Relaxed point defects in ZrTi2N2 (R-3m)

Each is one defect in a periodic cell, named by the atoms that it adds and removes. Nearby atoms may have rearranged, and its site needn't be the most stable one. Unless it was free, the lattice is the bulk crystal's, which may come from another functional.

One N vacancy (N23Ti24Zr12), relaxed in r2SCAN:
59
Lattice="4.6482 -8.051 0 1.5494 6.2619 7.4128 -9.2965 -5.3673 0" pbc="T T T"
Zr -3.101 -10.729 0.006
Zr -4.636 -8.044 0
Zr 1.539 -8.047 0.007
Zr -6.194 -5.372 0.006
Zr 3.095 -5.37 0
Zr -4.641 -2.679 0.009
Zr -1.551 -2.695 0.007
Zr 1.545 -2.686 0
Zr 0.002 0.001 0.003
N -4.646 -11.627 1.399
N -6.205 -8.95 1.4
N -3.101 -8.943 1.413
N -0.002 -8.945 1.411
N -7.745 -6.261 1.399
N -4.647 -6.265 1.413
N 1.552 -6.264 1.409
N -6.195 -3.577 1.402
N -3.099 -3.58 1.411
N -0.001 -3.575 1.409
N -1.542 -0.89 1.397
Ti -4.668 -9.846 2.504
Ti -1.55 -9.82 2.483
Ti -6.213 -7.171 2.504
Ti -3.182 -7.205 2.55
Ti -7.744 -4.471 2.507
Ti -4.631 -4.483 2.483
Ti 1.525 -4.487 2.487
Ti -3.08 -1.778 2.518
Ti -0.004 -1.779 2.512
Ti -1.543 0.886 2.512
Ti 0.076 -7.197 2.552
Ti -1.547 -4.387 2.552
Ti -1.545 -8.048 4.907
Ti -3.094 -5.365 4.907
Ti 0 -5.367 4.913
Ti 3.095 -5.373 4.902
Ti -4.634 -2.676 4.902
Ti -1.55 -2.677 4.89
Ti 1.543 -2.685 4.902
Ti 4.642 -2.688 4.903
Ti -3.093 -0.004 4.89
Ti -0.005 -0.003 4.918
Ti 3.1 -0.005 4.899
Ti 1.546 2.687 4.899
N -1.55 -6.262 6.005
N -3.098 -3.583 6.006
N -0.004 -3.574 6.012
N 3.101 -3.577 6.006
N -4.652 -0.892 6.006
N -1.557 -0.899 6.007
N 1.562 -0.901 5.993
N 4.653 -0.9 6.011
N -3.097 1.784 6.012
N 0.001 1.803 5.993
N 3.094 1.786 5.997
N 1.547 4.48 6.011
Zr 0.002 -1.81 7.381
Zr -1.566 0.907 7.381
Zr 1.568 0.905 7.381
